Relaxed crystal structures

Pa2Co2Al (P4/mbm), relaxed in r2SCAN:
{"group": "P4/mbm", "cell": {"a": 7.129, "c": 3.469}, "sites": [["Pa", "4g", 0.177, 0.677, 0], ["Co", "4h", 0.3646, 0.8646, 0.5], ["Al", "2b", 0, 0, 0.5]]}

Pa2MgIr2 (P4/mbm), relaxed in r2SCAN:
{"group": "P4/mbm", "cell": {"a": 7.63, "c": 3.62}, "sites": [["Pa", "4g", 0.1684, 0.6684, 0], ["Mg", "2b", 0, 0, 0.5], ["Ir", "4h", 0.362, 0.862, 0.5]]}

U2Co2In (P4/mbm), relaxed in r2SCAN:
{"group": "P4/mbm", "cell": {"a": 7.436, "c": 3.39}, "sites": [["U", "4g", 0.1625, 0.6625, 0], ["Co", "4h", 0.3615, 0.8615, 0.5], ["In", "2b", 0, 0, 0.5]]}

U2Co2In (P4/mbm), relaxed in LDA:
{"group": "P4/mbm", "cell": {"a": 7.258, "c": 3.21}, "sites": [["U", "4g", 0.1652, 0.6652, 0], ["Co", "4h", 0.3661, 0.8661, 0.5], ["In", "2b", 0, 0, 0.5]]}

UCo (I213), no spin, relaxed in r2SCAN:
{"group": "I2_13", "cell": {"a": 6.259}, "sites": [["U", "8a", 0.0349, 0.0349, 0.0349], ["Co", "8a", 0.2967, 0.2967, 0.2967]]}

Os2Be2Al (P4/mbm), relaxed in r2SCAN:
{"group": "P4/mbm", "cell": {"a": 6.044, "c": 3.028}, "sites": [["Os", "4g", 0.1737, 0.6737, 0], ["Be", "4h", 0.3792, 0.8792, 0.5], ["Al", "2b", 0, 0, 0.5]]}

Os2Be2Al (P4/mbm), relaxed in OFR2:
{"group": "P4/mbm", "cell": {"a": 6.036, "c": 3.025}, "sites": [["Os", "4g", 0.1738, 0.6738, 0], ["Be", "4h", 0.3792, 0.8792, 0.5], ["Al", "2b", 0, 0, 0.5]]}

Ir2Be2Al (P4/mbm), relaxed in r2SCAN:
{"group": "P4/mbm", "cell": {"a": 6.359, "c": 2.811}, "sites": [["Ir", "4g", 0.1745, 0.6745, 0], ["Be", "4h", 0.3798, 0.8798, 0.5], ["Al", "2b", 0, 0, 0.5]]}
